Relaxed structures: I4/mmm K2MgH4(001) on Fd-3m Ge(100)

1 cell of K2MgH4(001) on 1 of Ge(100), with [100] along [011]; the film is strained by +0.4% and +0.4% in the plane and +0.0% along its normal. The learned potential PET-MAD placed the film on the substrate, for up to three pairs of terminations. DFT then relaxed up to 6 Å on each side of the interface, with the rest of the substrate held and the rest of the film rigid, and the same atoms of each slab alone.

The interface (16 Ge, 14 H, 6 K and 3 Mg atoms), relaxed in r2SCAN+rVV10:
39
Lattice="4.0008 0 0 0 4.0008 0 0 0 56" pbc="T T F"
H 1.194 2.016 7.503
H 2.812 2.007 7.508
Ge 0.005 2.009 8.447
Ge 0.003 0.008 9.824
Ge 2.004 0.005 11.233
Ge 2.001 2.005 12.655
Ge 0 2 14.071
Ge 0 0 15.486
Ge 2 0 16.9
Ge 2 2 18.315
Ge 0 2 19.729
Ge 0 0 21.144
Ge 2 0 22.558
Ge 2 2 23.973
Ge 0 1.999 25.392
Ge 3.944 3.999 26.812
Ge 1.934 3.998 28.257
Ge 2.82 1.997 29.436
H 2.063 1.996 31.116
K 0.349 3.997 31.217
H 0.214 1.995 33.198
Mg 2.223 1.995 33.198
H 2.24 3.995 33.172
K 0.217 3.995 35.106
H 2.217 1.994 35.183
K 2.216 1.988 37.941
H 0.216 3.989 37.892
H 0.216 1.988 39.891
Mg 0.216 3.989 39.891
H 2.216 3.989 39.891
K 2.216 1.988 41.84
H 0.216 3.989 41.89
H 2.215 1.988 44.586
K 0.21 3.986 44.654
H 0.213 1.99 46.563
Mg 2.213 1.986 46.579
H 2.217 3.988 46.563
K 0.212 3.983 48.513
H 2.211 1.983 48.557

The strained slab of I4/mmm K2MgH4(001) alone (12 H, 6 K and 3 Mg atoms), relaxed in r2SCAN+rVV10:
21
Lattice="4.0008 0 0 0 4.0008 0 0 0 30.72" pbc="T T F"
H 2.223 1.95 6.672
K 0.222 3.951 6.725
H 0.223 1.952 8.666
Mg 2.223 1.952 8.663
H 2.223 3.952 8.667
K 0.222 3.954 10.6
H 2.223 1.954 10.656
K 2.219 1.978 13.402
H 0.219 3.978 13.352
H 0.219 1.978 15.351
Mg 0.219 3.978 15.351
H 2.219 3.978 15.351
K 2.219 1.978 17.301
H 0.219 3.978 17.351
H 2.218 1.978 20.046
K 0.214 3.975 20.114
H 0.216 1.98 22.024
Mg 2.216 1.976 22.039
H 2.22 3.978 22.024
H 2.214 1.973 24.017
K 0.215 3.973 23.974
